Relaxed structures: AlAs0.0625P0.9375/ZnS on AlAs0.0625P0.9375(110)

Each layer is strained to the substrate's lattice, and an alloy is one quasirandom cell.

Bulk ZnS, strained in its (110) plane (ZnS), relaxed in r2SCAN+rVV10:
{"group": "Imm2", "cell": {"a": 3.744, "b": 3.872, "c": 5.476}, "sites": [["S", "2b", 0, 0.5, 0.4969], ["Zn", "2a", 0, 0, 0.2531]]}

A superlattice of the two layers (32 Al, 2 As, 30 P, 32 S and 32 Zn atoms), relaxed in r2SCAN:
128
Lattice="7.7442 0 0 0 10.952 0 0 0 30.4615" pbc="T T T"
Al 3.872 0.027 1.011
P 1.944 4.184 0.978
P 5.801 4.184 0.978
Al 0 5.507 1.015
Al 3.872 5.522 1.001
P 1.945 9.63 0.977
P 5.799 9.63 0.977
Al 0 10.942 0.961
As 0 1.454 2.891
P 3.872 1.451 2.901
Al 1.977 2.861 2.919
Al 5.767 2.861 2.919
P 0 6.929 2.903
P 3.872 6.93 2.901
Al 1.936 8.299 2.919
Al 5.808 8.299 2.919
Al 3.872 0.081 4.842
Al 0 5.558 4.84
Al 3.872 5.567 4.845
Al 0 0.048 4.875
P 1.942 4.2 4.863
P 5.802 4.2 4.863
P 1.944 9.654 4.86
P 5.8 9.654 4.86
P 0 1.452 6.772
P 3.872 1.451 6.772
Al 1.938 2.818 6.785
Al 5.806 2.818 6.785
P 0 6.927 6.773
P 3.872 6.927 6.773
Al 1.942 8.285 6.785
Al 5.803 8.285 6.785
Al 0 0.046 8.667
Al 3.872 0.08 8.701
P 1.942 4.2 8.709
P 5.802 4.2 8.709
Al 0 5.558 8.704
Al 3.872 5.567 8.7
P 1.944 9.654 8.711
P 5.8 9.654 8.711
As 0 1.449 10.642
P 3.872 1.449 10.633
P 0 6.927 10.633
P 3.872 6.928 10.636
Al 1.977 2.854 10.651
Al 5.768 2.854 10.651
Al 1.936 8.293 10.65
Al 5.809 8.293 10.65
Al 0 0.05 12.622
Al 3.872 0.086 12.57
P 1.943 4.205 12.596
P 5.801 4.205 12.596
Al 0 5.565 12.567
Al 3.872 5.578 12.581
P 1.945 9.654 12.596
P 5.8 9.654 12.596
P 0 1.433 14.52
P 3.872 1.431 14.499
Al 1.937 2.765 14.472
Al 5.807 2.765 14.472
P 0 6.907 14.501
P 3.872 6.907 14.517
Al 1.939 8.236 14.482
Al 5.805 8.236 14.482
Zn 0 5.465 16.326
Zn 3.872 5.461 16.334
Zn 0 10.945 16.343
Zn 3.872 10.943 16.326
S 1.936 4.056 16.397
S 5.809 4.056 16.397
S 1.935 9.536 16.399
S 5.809 9.536 16.399
S 0 1.295 18.299
S 3.872 1.293 18.288
Zn 1.936 2.628 18.276
Zn 5.808 2.628 18.276
S 0 6.768 18.287
S 3.872 6.769 18.291
Zn 1.936 8.104 18.276
Zn 5.808 8.104 18.276
S 1.936 4.036 20.146
S 5.808 4.036 20.146
S 1.936 9.511 20.147
S 5.808 9.511 20.147
Zn 0 5.377 20.161
Zn 3.872 5.377 20.163
Zn 0 10.851 20.165
Zn 3.872 10.853 20.161
S 0 1.3 22.039
S 3.872 1.3 22.039
Zn 1.936 2.642 22.028
Zn 5.808 2.642 22.028
S 0 6.775 22.039
S 3.872 6.776 22.039
Zn 1.936 8.117 22.028
Zn 5.808 8.117 22.028
S 1.936 4.037 23.906
S 5.808 4.037 23.906
Zn 0 5.379 23.917
Zn 3.872 5.378 23.915
S 1.936 9.512 23.906
S 5.808 9.512 23.906
Zn 0 10.853 23.913
Zn 3.872 10.854 23.917
S 0 1.298 25.79
S 3.872 1.297 25.799
Zn 1.936 2.638 25.784
Zn 5.808 2.638 25.784
S 0 6.772 25.8
S 3.872 6.771 25.797
Zn 1.936 8.112 25.783
Zn 5.808 8.112 25.783
S 1.935 4.027 27.657
S 5.809 4.027 27.657
Zn 0 5.363 27.671
Zn 3.872 5.359 27.665
S 1.936 9.507 27.653
S 5.809 9.507 27.653
Zn 0 10.841 27.655
Zn 3.872 10.842 27.67
S 0 1.318 29.529
S 0 6.795 29.548
S 3.872 6.797 29.533
S 3.872 1.32 29.552
Zn 1.936 2.729 29.623
Zn 5.808 2.729 29.623
Zn 1.939 8.199 29.609
Zn 5.805 8.199 29.609
